Y3AgZn3Si2 (P-62m)

This crystal was built from Y3PtZn3Si2 (P-62m; itself a constructed crystal) by replacing Pt by Ag.

r2SCAN: meta-GGA DFT (our DFT code), gave the structure
PBEsol: plane-wave DFT (our DFT code), relaxed for itself
PET-OMat-S: machine-learned potential, relaxed for itself

Computing times, on virtual CPUs of a shared AMD EPYC server
Method | k-points | One run
r2SCAN (our DFT code) | 6×6×8 | 68 s on 1 CPU
PBEsol (our DFT code) | 6×6×8 | 39 s on 1 CPU
SCAN+rVV10 (VASP) | 6×6×8 | not given
r2SCAN+rVV10 (VASP) | 6×6×8 | not given
HSE06 (our DFT code) | 6×6×8 | 70 s on 8 CPUs
PET-OMat-S | n/a | under 1 s on 1 CPU
One run is the wall time to compute the 9-atom cell from scratch, at fixed geometry with those k-points, plus any analysis of its bands, orbitals and charges, which differs between methods.

The resistivity is only the part that phonons cause in a perfect, ordered crystal, by the Boltzmann equation with harmonic phonons and no thermal expansion. In tests, half of 74 compounds measured 1.1 to 2 times r2SCAN's value, or 1.2 to 2.1 times PBEsol's, in part from their defects. A quarter measured more, carbides often several times as much, and a few about a third less than was computed. The mean over directions is the inverse of the mean conductivity, and is near a polycrystal's value.

The crystal is hexagonal (P-62m). Its primitive cell in fractional coordinates:
a, b, c = 6.848, 6.848, 4.297 Å; α, β, γ = 90°, 90°, 120°
Si 0.3333 0.6667 0.5
Si 0.6667 0.3333 0.5
Zn 0.7546 0 0.5
Zn 0.2454 0.2454 0.5
Zn 0 0.7546 0.5
Y 0.4259 0 0
Y 0.5741 0.5741 0
Y 0 0.4259 0
Ag 0 0 0

At 0 K, r2SCAN finds no imaginary vibration in a supercell of 108 atoms.

Method | Formation energy (eV/atom) | Volume per atom (Å³) | Resistivity from phonons at 300 K (mean over directions), in μΩ cm | Bulk modulus (GPa)
r2SCAN | −0.630 | 19.39 | 36.7 | n/a
PBEsol | −0.626 | 18.81 | 34.8 | 94
PET-OMat-S | −0.585 | 19.72 | n/a | 82

It has no band gap in r2SCAN, and the states at the Fermi level are mainly Y d. It has none in HSE06 either.